Relaxed structures: Pm-3n Mo3Si(110) on Fm-3m Cu(110)

1 cell of Mo3Si(110) on 4 of Cu(110), with [001] along [1-10]; the film is strained by +3.4% and +3.4% in the plane and −1.9% along its normal. The learned potential PET-MAD placed the film on the substrate, for up to three pairs of terminations. DFT then relaxed up to 6 Å on each side of the interface, with the rest of the substrate held and the rest of the film rigid, and the same atoms of each slab alone.

The interface (40 Cu, 24 Mo and 8 Si atoms), relaxed in r2SCAN+rVV10:
72
Lattice="5.0479 0 0 0 7.1388 0 0 0 38.4" pbc="T T F"
Cu 1.266 1.783 6.708
Cu 3.789 1.783 6.708
Cu 1.266 5.352 6.708
Cu 3.789 5.352 6.708
Cu 0.004 3.568 7.843
Cu 2.528 3.568 7.843
Cu 0.004 7.137 7.843
Cu 2.528 7.137 7.843
Cu 1.267 1.785 9.14
Cu 3.791 1.785 9.14
Cu 1.267 5.354 9.14
Cu 3.791 5.354 9.14
Cu 0.001 0 10.375
Cu 2.525 0 10.375
Cu 0.001 3.569 10.375
Cu 2.525 3.569 10.375
Cu 1.262 1.785 11.613
Cu 3.786 1.785 11.613
Cu 1.262 5.354 11.613
Cu 3.786 5.354 11.613
Cu 2.523 0.018 12.87
Cu 5.047 0.018 12.86
Cu 5.046 3.546 12.878
Cu 2.522 3.55 12.887
Cu 1.267 5.292 14.11
Cu 3.776 5.294 14.107
Cu 1.278 1.877 14.227
Cu 3.763 1.877 14.227
Cu 2.52 0.063 15.29
Cu 5.043 0.088 15.262
Cu 5.043 3.515 15.496
Cu 2.518 3.366 15.946
Cu 1.213 5.55 16.462
Cu 3.826 5.547 16.458
Cu 1.228 1.28 17.015
Cu 3.81 1.285 17.013
Cu 5.045 3.821 17.88
Cu 2.522 4.837 18.169
Cu 5.039 6.3 18.474
Cu 2.517 2.579 18.588
Mo 2.516 7.128 19.282
Mo 5.041 1.755 19.382
Mo 1.228 4.373 20.32
Mo 3.808 4.372 20.321
Mo 2.517 1.658 21.014
Mo 5.041 7.097 20.988
Si 2.517 6.198 21.831
Si 5.042 2.569 21.899
Mo 2.517 3.474 22.733
Mo 5.041 5.298 22.731
Mo 1.257 0.803 23.567
Mo 3.777 0.803 23.567
Mo 5.041 3.501 24.404
Mo 2.517 5.266 24.393
Si 2.518 2.595 25.245
Si 5.042 6.165 25.245
Mo 5.04 1.703 26.097
Mo 2.517 7.057 26.094
Mo 1.255 4.379 26.94
Mo 3.78 4.381 26.94
Mo 2.519 1.7 27.791
Mo 5.043 7.059 27.792
Si 5.045 2.574 28.645
Si 2.521 6.188 28.644
Mo 2.521 3.603 29.431
Mo 5.045 5.156 29.436
Mo 1.26 0.812 30.295
Mo 3.781 0.81 30.296
Mo 5.047 3.379 31.18
Mo 2.52 5.38 31.175
Si 2.523 2.681 31.744
Si 5.046 6.077 31.744

The strained slab of Pm-3n Mo3Si(110) alone (24 Mo and 8 Si atoms), relaxed in r2SCAN+rVV10:
32
Lattice="5.0479 0 0 0 7.1388 0 0 0 25.6" pbc="T T F"
Mo 0.107 2.02 6.674
Mo 2.595 6.74 6.676
Mo 1.27 4.398 7.536
Mo 3.797 4.368 7.532
Mo 5.016 0.024 8.033
Mo 2.49 1.597 8.035
Si 5.023 2.579 9.111
Si 2.5 6.183 9.114
Mo 2.508 3.414 9.853
Mo 5.029 5.349 9.854
Mo 1.253 0.807 10.72
Mo 3.778 0.818 10.723
Mo 5.043 3.517 11.559
Mo 2.518 5.246 11.559
Si 2.516 2.597 12.392
Si 5.04 6.166 12.392
Mo 5.039 1.705 13.243
Mo 2.516 7.059 13.241
Mo 1.253 4.381 14.087
Mo 3.778 4.382 14.087
Mo 2.518 1.701 14.937
Mo 5.041 7.06 14.939
Si 5.043 2.575 15.792
Si 2.52 6.189 15.791
Mo 2.519 3.604 16.577
Mo 5.043 5.157 16.583
Mo 1.258 0.814 17.442
Mo 3.779 0.812 17.443
Mo 5.045 3.381 18.326
Mo 2.518 5.382 18.322
Si 2.521 2.682 18.89
Si 5.045 6.079 18.891

The interface (40 Cu, 24 Mo and 8 Si atoms), relaxed in r2SCAN+rVV10:
72
Lattice="5.0479 0 0 0 7.1388 0 0 0 38.4" pbc="T T F"
Cu 1.266 1.783 6.89
Cu 3.789 1.783 6.89
Cu 1.266 5.352 6.89
Cu 3.789 5.352 6.89
Cu 0.004 3.568 8.025
Cu 2.528 3.568 8.025
Cu 0.004 7.137 8.025
Cu 2.528 7.137 8.025
Cu 1.267 1.785 9.322
Cu 3.791 1.785 9.322
Cu 1.267 5.354 9.322
Cu 3.791 5.354 9.322
Cu 0.001 0 10.557
Cu 2.525 0 10.557
Cu 0.001 3.569 10.557
Cu 2.525 3.569 10.557
Cu 1.262 1.785 11.796
Cu 3.786 1.785 11.796
Cu 1.262 5.354 11.796
Cu 3.786 5.354 11.796
Cu 2.523 0.001 13.047
Cu 5.046 0.001 13.047
Cu 2.522 3.57 13.06
Cu 5.046 3.57 13.06
Cu 1.258 1.79 14.336
Cu 3.782 1.794 14.336
Cu 1.258 5.347 14.335
Cu 3.782 5.35 14.336
Cu 2.518 0.001 15.54
Cu 5.042 0.001 15.54
Cu 2.518 3.571 15.593
Cu 5.042 3.571 15.593
Cu 1.254 1.842 16.838
Cu 3.778 5.3 16.838
Cu 3.778 1.832 16.867
Cu 1.254 5.311 16.867
Cu 2.515 0.002 17.961
Cu 5.038 0.002 17.961
Cu 2.514 3.571 18.243
Cu 5.038 3.572 18.243
Si 1.252 1.728 19.303
Si 3.775 5.415 19.303
Mo 3.775 1.165 19.945
Mo 1.251 5.98 19.945
Mo 2.519 3.571 20.948
Mo 5.043 3.573 20.947
Mo 1.254 0.793 21.655
Mo 3.778 6.351 21.655
Si 3.78 1.756 22.529
Si 1.255 5.388 22.529
Mo 1.255 2.644 23.371
Mo 3.779 4.501 23.371
Mo 2.514 0.003 24.219
Mo 5.038 0.003 24.219
Mo 3.78 2.681 25.037
Mo 1.258 4.463 25.037
Si 1.257 1.788 25.889
Si 3.781 5.357 25.889
Mo 3.78 0.896 26.741
Mo 1.257 6.25 26.738
Mo 2.523 3.57 27.58
Mo 5.047 3.572 27.58
Mo 1.261 0.926 28.422
Mo 3.785 6.218 28.422
Si 3.767 1.794 29.191
Si 1.242 5.353 29.194
Mo 1.234 2.765 30.228
Mo 3.755 4.378 30.225
Mo 2.488 0.008 30.755
Mo 5.009 0.002 30.756
Mo 4.007 2.391 31.583
Mo 1.514 4.745 31.577

The strained slab of Pm-3n Mo3Si(110) alone (24 Mo and 8 Si atoms), relaxed in r2SCAN+rVV10:
32
Lattice="5.0479 0 0 0 7.1388 0 0 0 25.6" pbc="T T F"
Si 1.244 1.691 6.711
Si 3.768 5.46 6.71
Mo 3.768 0.983 7.25
Mo 1.244 6.166 7.249
Mo 2.506 3.575 8.172
Mo 5.03 3.576 8.172
Mo 1.249 0.772 9.021
Mo 3.773 6.378 9.021
Si 3.771 1.788 9.806
Si 1.247 5.363 9.806
Mo 1.244 2.676 10.676
Mo 3.767 4.475 10.677
Mo 2.507 0.006 11.535
Mo 5.031 0.006 11.535
Mo 3.771 2.684 12.344
Mo 1.249 4.466 12.343
Si 1.248 1.791 13.195
Si 3.772 5.36 13.195
Mo 3.771 0.899 14.047
Mo 1.248 6.253 14.044
Mo 2.514 3.573 14.886
Mo 5.038 3.575 14.886
Mo 1.252 0.929 15.728
Mo 3.777 6.221 15.728
Si 3.758 1.797 16.497
Si 1.233 5.356 16.5
Mo 1.225 2.768 17.534
Mo 3.747 4.381 17.531
Mo 2.479 0.011 18.061
Mo 5 0.005 18.062
Mo 3.998 2.394 18.889
Mo 1.505 4.748 18.883

The interface (40 Cu, 24 Mo and 8 Si atoms), relaxed in r2SCAN+rVV10:
72
Lattice="5.0479 0 0 0 7.1388 0 0 0 38.4" pbc="T T F"
Cu 1.266 1.783 6.557
Cu 3.789 1.783 6.557
Cu 1.266 5.352 6.557
Cu 3.789 5.352 6.557
Cu 0.004 3.568 7.692
Cu 2.528 3.568 7.692
Cu 0.004 7.137 7.692
Cu 2.528 7.137 7.692
Cu 1.267 1.785 8.99
Cu 3.791 1.785 8.99
Cu 1.267 5.354 8.99
Cu 3.791 5.354 8.99
Cu 0.001 0 10.225
Cu 2.525 0 10.225
Cu 0.001 3.569 10.225
Cu 2.525 3.569 10.225
Cu 1.262 1.785 11.463
Cu 3.786 1.785 11.463
Cu 1.262 5.354 11.463
Cu 3.786 5.354 11.463
Cu 0 0.001 12.733
Cu 2.523 0 12.733
Cu 0 3.568 12.717
Cu 2.524 3.568 12.718
Cu 1.263 1.776 14.003
Cu 3.787 1.775 14.013
Cu 1.261 5.36 14.001
Cu 3.784 5.362 14.002
Cu 2.527 3.585 15.209
Cu 5.04 3.583 15.204
Cu 0.001 7.12 15.271
Cu 2.53 7.121 15.268
Cu 1.261 1.743 16.471
Cu 3.787 1.734 16.529
Cu 1.268 5.398 16.571
Cu 3.793 5.398 16.559
Cu 0.015 3.578 17.614
Cu 2.563 3.576 17.625
Cu 2.519 7.108 17.883
Cu 5.026 7.125 17.895
Si 1.315 1.846 18.894
Mo 3.852 2.299 19.488
Mo 1.281 4.767 19.546
Mo 0.115 0.031 20.535
Mo 2.601 0.045 20.524
Mo 3.867 4.455 21.019
Mo 1.343 2.853 21.184
Si 3.878 1.889 22.057
Si 1.357 5.359 22.077
Mo 1.356 0.956 22.9
Mo 3.874 6.215 22.866
Mo 0.077 3.599 23.727
Mo 2.617 3.6 23.729
Mo 3.876 0.914 24.557
Mo 1.35 6.271 24.557
Si 1.351 1.808 25.409
Si 3.875 5.377 25.409
Mo 3.875 2.701 26.257
Mo 1.35 4.485 26.26
Mo 0.094 0.039 27.089
Mo 2.606 0.037 27.088
Mo 3.876 4.485 27.919
Mo 1.351 2.679 27.966
Si 3.875 1.838 28.773
Si 1.353 5.405 28.752
Mo 3.876 6.382 29.581
Mo 1.351 0.862 29.764
Mo 0.056 3.654 30.365
Mo 2.651 3.652 30.37
Mo 3.881 0.98 31.185
Mo 1.359 6.022 31.254
Si 3.883 5.457 31.928

The strained slab of Pm-3n Mo3Si(110) alone (24 Mo and 8 Si atoms), relaxed in r2SCAN+rVV10:
32
Lattice="5.0479 0 0 0 7.1388 0 0 0 26.88" pbc="T T F"
Si 1.353 1.927 6.934
Mo 3.878 2.439 7.594
Mo 1.346 4.574 7.645
Mo 0.134 0.105 8.496
Mo 2.572 0.108 8.499
Mo 3.877 4.457 9.046
Mo 1.352 2.852 9.276
Si 3.877 1.873 10.109
Si 1.353 5.414 10.083
Mo 1.353 0.96 10.949
Mo 3.877 6.247 10.873
Mo 0.082 3.621 11.765
Mo 2.622 3.621 11.765
Mo 3.878 0.922 12.587
Mo 1.351 6.279 12.587
Si 1.353 1.817 13.439
Si 3.877 5.386 13.439
Mo 3.877 2.709 14.288
Mo 1.352 4.494 14.29
Mo 0.095 0.047 15.12
Mo 2.607 0.046 15.119
Mo 3.878 4.494 15.95
Mo 1.353 2.687 15.997
Si 3.877 1.847 16.804
Si 1.355 5.413 16.782
Mo 3.878 6.391 17.611
Mo 1.353 0.87 17.794
Mo 0.058 3.663 18.396
Mo 2.653 3.66 18.401
Mo 3.882 0.988 19.215
Mo 1.36 6.03 19.285
Si 3.884 5.466 19.958
